Relaxed surfaces of LaSn2Ru2 (P4/nmm)

Miller indices refer to the conventional cell with roughly a = 4.5 Å, c = 10.4 Å. A slab's termination, or an adsorbate's site, needn't be the most stable one. Unless it was free, the lattice is the bulk crystal's, which may come from another functional.

A (100) slab (6 La, 12 Ru and 12 Sn atoms), relaxed in r2SCAN with the first 10 atoms held:
30
Lattice="4.6093 0 0 0 10.3758 0 0 0 27.1632" pbc="T T F"
Sn 3.457 0 12.429
Ru 1.152 1.304 12.429
Sn 1.152 3.914 12.429
Ru 3.457 5.188 12.429
La 1.152 7.562 12.429
Sn 1.152 0 14.734
La 3.457 2.814 14.734
Ru 1.152 5.188 14.734
Sn 3.457 6.461 14.734
Ru 3.457 9.072 14.734
Sn 3.457 0.156 7.043
Sn 1.152 3.425 7.71
Ru 1.152 0.794 7.94
La 1.152 7.523 8.149
Ru 3.457 4.655 8.669
Ru 3.457 9.207 9.394
Ru 1.152 5.152 9.948
La 3.457 2.512 10.103
Sn 3.457 6.702 10.287
Sn 1.152 10.182 10.275
Sn 3.457 0.193 16.888
Sn 1.152 3.674 16.876
La 1.152 7.864 17.06
Ru 3.457 5.224 17.215
Ru 1.152 1.169 17.77
Ru 1.152 5.721 18.494
La 3.457 2.852 19.015
Ru 3.457 9.581 19.223
Sn 3.457 6.951 19.453
Sn 1.152 10.22 20.12

A (001) slab (4 La, 8 Ru and 8 Sn atoms), relaxed in r2SCAN with the first 10 atoms held:
20
Lattice="4.6093 0 0 0 4.6093 0 0 0 34.8818" pbc="T T F"
Sn 1.152 1.152 13.039
Ru 3.457 1.152 14.312
Ru 1.152 3.457 14.312
Sn 3.457 3.457 15.586
La 1.152 1.152 16.686
Ru 3.457 3.457 18.196
Sn 3.457 1.152 19.5
Sn 1.152 3.457 19.5
Ru 1.152 1.152 20.804
La 3.457 3.457 22.314
Ru 3.457 3.457 7.868
Sn 3.457 1.152 9.128
Sn 1.152 3.457 9.128
Ru 1.152 1.152 10.453
La 3.457 3.457 11.873
Sn 1.152 1.152 23.406
Ru 3.457 1.152 24.794
Ru 1.152 3.457 24.794
Sn 3.457 3.457 26.166
La 1.152 1.152 26.748

A (103) slab (8 La, 16 Ru and 16 Sn atoms), relaxed in r2SCAN:
40
Lattice="4.6093 0 0 0 17.2877 0 0 0 25.3224" pbc="T T F"
Sn 3.457 2.775 7.749
Sn 1.152 14.422 7.912
Ru 1.152 11.806 8.177
Ru 3.457 5.183 8.696
Sn 1.152 6.536 8.731
La 1.152 0.526 8.786
La 3.457 9.142 8.832
Ru 1.152 3.816 8.91
Ru 3.457 15.186 8.862
Sn 3.457 12.6 9.275
Ru 3.457 2.023 10.332
Sn 1.152 10.959 10.639
Ru 1.152 8.295 10.772
Sn 3.457 16.737 10.958
La 3.457 5.504 11.22
Sn 1.152 2.936 11.369
La 1.152 14.288 11.609
Ru 3.457 11.651 11.792
Ru 1.152 0.32 11.89
Sn 3.457 8.977 12.086
Sn 1.152 7.165 13.237
Ru 3.457 15.822 13.433
Ru 1.152 4.491 13.53
La 3.457 1.853 13.714
Sn 3.457 13.206 13.953
La 1.152 10.637 14.102
Sn 1.152 16.692 14.365
Ru 3.457 7.847 14.55
Sn 3.457 5.182 14.683
Ru 1.152 14.118 14.991
Sn 1.152 3.542 16.048
Ru 3.457 12.326 16.412
Ru 1.152 0.956 16.461
La 1.152 6.999 16.491
La 3.457 15.615 16.536
Sn 3.457 9.605 16.591
Ru 1.152 10.958 16.627
Ru 3.457 4.336 17.146
Sn 3.457 1.719 17.41
Sn 1.152 13.366 17.573

A (104) slab (10 La, 20 Ru and 20 Sn atoms), relaxed in r2SCAN with the first 16 atoms held:
50
Lattice="4.6093 0 0 0 21.1561 0 0 0 26.9491" pbc="T T F"
Sn 3.457 4.084 12.341
Ru 3.457 6.733 12.347
Ru 3.457 14.663 12.341
Sn 3.457 12.03 12.362
La 1.152 9.481 12.533
La 3.457 17.835 13.28
Sn 1.152 2.076 13.471
Ru 1.152 12.654 13.471
Sn 1.152 15.287 13.451
Ru 1.152 20.584 13.465
Sn 3.457 0.068 14.602
Ru 3.457 2.716 14.608
Sn 3.457 8.013 14.622
Ru 3.457 10.646 14.602
La 1.152 5.465 14.793
La 3.457 13.818 15.54
Sn 3.457 19.778 7.425
La 1.152 17.597 8.238
Ru 3.457 0.875 8.668
Sn 1.152 2.132 8.822
Ru 1.152 20.542 8.782
Ru 1.152 7.554 8.892
Sn 1.152 10.198 8.993
La 3.457 4.683 9.166
Ru 3.457 18.602 9.904
Sn 3.457 15.927 10.009
Sn 3.457 8.136 10.078
Ru 3.457 10.764 10.055
La 1.152 13.441 10.496
Ru 1.152 3.566 11.057
Ru 1.152 16.631 11.125
Sn 1.152 19.321 11.119
La 3.457 0.732 11.209
Sn 1.152 6.247 11.159
Ru 1.152 17.278 15.165
Ru 1.152 8.717 15.801
Sn 1.152 11.347 15.789
Sn 1.152 19.699 16.027
La 1.152 1.654 16.725
Sn 3.457 17.678 16.814
Sn 3.457 4.016 16.943
Ru 3.457 6.737 16.937
Ru 3.457 20.377 17.109
Sn 1.152 15.637 17.18
Ru 1.152 5.032 17.397
La 3.457 9.747 17.614
Ru 1.152 13.083 17.765
Ru 3.457 15.238 18.128
Sn 1.152 7.469 18.176
Sn 3.457 12.781 18.949

A (211) slab (12 La, 24 Ru and 24 Sn atoms), relaxed in r2SCAN with the first 22 atoms held:
60
Lattice="10.3066 0 0 -4.1227 10.5786 0 0 0 27.6851" pbc="T T F"
La 4.638 4.065 11.778
La -2.577 8.923 11.864
Sn 9.791 1.305 12.326
Ru 2.577 6.595 12.326
Ru 4.638 0.026 12.58
Sn 7.73 5.346 12.574
Ru 7.73 2.785 13.083
Sn 0.515 8.045 13.089
Sn 2.577 1.506 13.337
Ru 5.669 6.796 13.337
La 0.515 4.467 13.8
La 3.607 9.325 13.885
Sn 5.669 1.707 14.348
Ru -1.546 6.996 14.348
Ru 0.515 0.428 14.602
Sn 3.607 5.747 14.596
Ru 3.607 3.187 15.105
Sn 6.699 8.446 15.111
Sn 8.761 1.908 15.359
Ru 1.546 7.197 15.359
La 6.699 4.869 15.822
La -0.515 9.726 15.907
La 5.474 8.367 8.194
Sn 7.496 0.782 8.311
Sn 0.246 1.263 8.331
Sn 5.511 4.807 8.656
Sn -1.498 7.395 8.831
Ru 5.564 2.24 9.234
Ru 1.002 6.499 9.154
Ru 3.45 6.184 9.513
Ru -2.699 9.719 9.521
La 8.69 3.818 9.893
La 1.566 8.85 9.953
Sn 3.535 0.816 10.09
Ru 6.799 6.46 10.278
Ru 4.961 10.379 10.257
Ru 1.266 1.956 10.652
Sn 1.645 4.502 10.656
Ru -0.393 6.335 11.196
Sn 4.621 7.83 11.165
Sn 6.779 1.141 11.288
Sn 1.466 2.073 16.397
Sn -0.498 5.962 16.52
Ru 4.515 7.457 16.489
Ru 6.979 1.258 17.033
Sn 2.478 9.29 17.029
Ru -0.838 3.413 17.428
Ru -2.677 7.332 17.407
Sn 4.711 2.397 17.595
La 2.557 4.942 17.732
La 5.739 9.974 17.792
Ru 6.822 4.073 18.165
Ru 0.673 7.608 18.172
Ru 2.681 0.974 18.451
Ru 3.12 7.293 18.531
Sn 5.621 6.397 18.854
Sn -1.388 8.985 19.029
Sn 7.999 1.95 19.355
Sn 0.749 2.431 19.374
La -1.351 5.425 19.491
